Relaxed point defects in NiIr4 (I4/m)

Each is one defect in a periodic cell, named by the atoms that it adds and removes. Nearby atoms may have rearranged, and its site needn't be the most stable one. Unless it was free, the lattice is the bulk crystal's, which may come from another functional.

One Ni vacancy (Ir40Ni9, net moment 9.5 μB), relaxed in r2SCAN:
49
Lattice="5.9925 5.9925 3.7829 -5.9925 0 7.5657 2.9963 -8.9888 -1.8914" pbc="T T T"
Ir 2.386 -7.214 -0.008
Ir 3.607 -4.786 0.004
Ir 1.207 -3.593 -0.004
Ir 0.606 -7.78 1.893
Ir 1.79 -5.384 1.886
Ir -0.613 -4.202 1.886
Ir 5.398 -4.204 1.892
Ni 3.002 -2.993 1.89
Ir 0.609 -1.775 1.875
Ir 6.629 -1.803 1.894
Ir 4.208 -0.61 1.892
Ir 1.785 0.608 1.876
Ni 2.996 2.996 1.891
Ir -1.221 -8.38 3.801
Ni -0.003 -5.993 3.781
Ir 3.607 -4.784 3.786
Ir 1.21 -3.602 3.771
Ir -1.21 -2.387 3.778
Ir 4.785 -2.386 3.787
Ir 2.389 -1.198 3.784
Ni 0 -0.002 3.767
Ni 5.992 0.003 3.783
Ir 3.604 1.214 3.781
Ir 1.212 2.382 3.788
Ir 4.803 3.637 3.78
Ir -1.807 -6.634 5.677
Ir 1.784 -5.378 5.669
Ir -0.608 -4.211 5.676
Ni -2.995 -2.999 5.674
Ni 2.997 -2.994 5.69
Ir 0.607 -1.798 5.673
Ir -1.789 -0.61 5.67
Ir 4.206 -0.609 5.679
Ir 1.787 0.606 5.687
Ir -0.611 1.788 5.671
Ni 2.999 2.997 5.676
Ir 4.217 5.384 5.656
Ir 1.211 -3.604 7.582
Ir -1.212 -2.386 7.565
Ir -3.633 -1.193 7.563
Ir 2.387 -1.221 7.582
Ni -0.006 -0.003 7.567
Ir -2.402 1.207 7.565
Ir 3.609 1.206 7.571
Ir 1.206 2.387 7.571
Ir 2.39 4.784 7.564
Ir 1.79 0.597 9.461
Ir -0.61 1.79 9.453
Ir 0.61 4.217 9.466

One Ir vacancy (Ir39Ni10, net moment 10.7 μB), relaxed in r2SCAN:
49
Lattice="5.9925 5.9925 3.7829 -5.9925 0 7.5657 2.9963 -8.9888 -1.8914" pbc="T T T"
Ir 2.432 -7.192 -0.046
Ir 3.612 -4.788 -0.011
Ir 1.215 -3.606 -0.004
Ir 0.621 -7.772 1.883
Ir 1.791 -5.384 1.876
Ir -0.606 -4.209 1.897
Ir 5.396 -4.213 1.896
Ni 3.007 -3.006 1.873
Ir 0.603 -1.79 1.885
Ir 6.623 -1.788 1.892
Ir 4.21 -0.601 1.885
Ir 1.77 0.625 1.878
Ir -1.211 -8.363 3.768
Ni -0.048 -6 3.828
Ir 3.601 -4.79 3.78
Ir 1.204 -3.617 3.775
Ir -1.189 -2.384 3.801
Ir 4.786 -2.386 3.784
Ir 2.386 -1.194 3.76
Ni 0 0.007 3.779
Ni 5.992 0.001 3.781
Ir 3.607 1.213 3.783
Ir 1.206 2.386 3.756
Ir 4.79 3.605 3.786
Ni -2.972 -8.942 5.668
Ir 1.755 -5.394 5.672
Ir -0.623 -4.23 5.679
Ni -2.993 -3.017 5.677
Ni 2.989 -2.984 5.657
Ir 0.618 -1.805 5.682
Ir -1.794 -0.604 5.678
Ir 4.202 -0.599 5.698
Ir 1.772 0.592 5.684
Ir -0.618 1.791 5.667
Ni 2.995 2.99 5.699
Ir 4.211 5.383 5.673
Ni -0.027 -6.008 7.53
Ir 1.209 -3.615 7.571
Ir -1.203 -2.385 7.564
Ir -3.612 -1.182 7.561
Ir 2.431 -1.202 7.607
Ni -0.004 0.009 7.566
Ir -2.43 1.218 7.566
Ir 3.603 1.205 7.587
Ir 1.208 2.38 7.567
Ir 2.383 4.795 7.574
Ir 1.797 0.581 9.458
Ir -0.606 1.786 9.457
Ir 0.602 4.203 9.453
